Relaxed point defects in IrMoO6 (P21/c)

Each is one defect in a periodic cell, named by the atoms that it adds and removes. Nearby atoms may have rearranged, and its site needn't be the most stable one. Unless it was free, the lattice is the bulk crystal's, which may come from another functional.

One O vacancy (Ir8Mo8O47, net moment 2 μB), relaxed in r2SCAN:
63
Lattice="-10.4057 0 0.0005 -5.2022 -5.2547 7.4377 -10.4043 0 14.8754" pbc="T T T"
Ir -5.222 -0.006 0.064
O -6.188 -1.545 3.46
O -11.451 -1.476 3.557
Mo -10.191 -0.132 3.815
O -3.646 -1.061 3.936
O -8.707 -1.024 4.109
O -7.383 -2.726 5.544
O -12.752 -2.707 5.554
O -5.511 -0.033 5.595
O -8.926 -1.102 7.135
O -9.328 -3.725 7.19
O -14.14 -1.13 7.225
O -14.545 -3.745 7.291
Mo -7.823 -2.64 7.299
Mo -12.983 -2.601 7.372
Ir -15.638 -5.212 7.497
Ir -15.626 -0.007 7.504
O -11.505 -1.512 7.614
O -11.937 -4.15 7.664
O -6.338 -1.498 7.687
O -6.763 -4.106 7.756
O -10.08 -5.165 9.305
O -13.286 -2.556 9.29
O -8.22 -2.493 9.318
O -10.03 -0.038 9.299
O -15.36 -5.206 9.392
O -16.651 -1.6 10.84
O -11.927 -4.163 10.932
O -11.429 -1.539 10.958
Ir -13.011 -2.633 11.103
Ir -7.872 -2.393 11.089
Mo -10.342 -5.201 11.247
O -14.585 -3.691 11.36
O -9.29 -3.663 11.394
O -14.078 -1.086 11.357
O -8.768 -0.931 11.634
O -15.993 -5.19 12.993
O -17.805 -2.702 12.965
O -12.72 -2.678 12.992
O -15.936 -0.06 13.023
O -19.315 -1.116 14.642
O -19.704 -3.739 14.656
O -14.53 -3.709 14.691
Mo -18.244 -2.606 14.731
O -14.112 -1.091 14.665
Mo -13.013 -2.622 14.8
Ir -15.615 -5.225 14.921
O -11.907 -4.111 15.106
O -16.71 -1.519 15.126
O -11.504 -1.464 15.053
O -17.125 -4.133 15.176
O -20.489 -5.189 16.747
O -13.258 -2.527 16.727
O -18.558 -2.501 16.756
O -17.164 -4.202 18.205
O -22.297 -4.157 18.358
Ir -18.113 -2.61 18.51
Ir -13.009 -2.621 18.542
Mo -15.713 -5.201 18.646
Mo -20.744 -5.158 18.69
O -14.54 -3.709 18.735
O -19.69 -3.682 18.85
O -15.94 -5.198 20.451
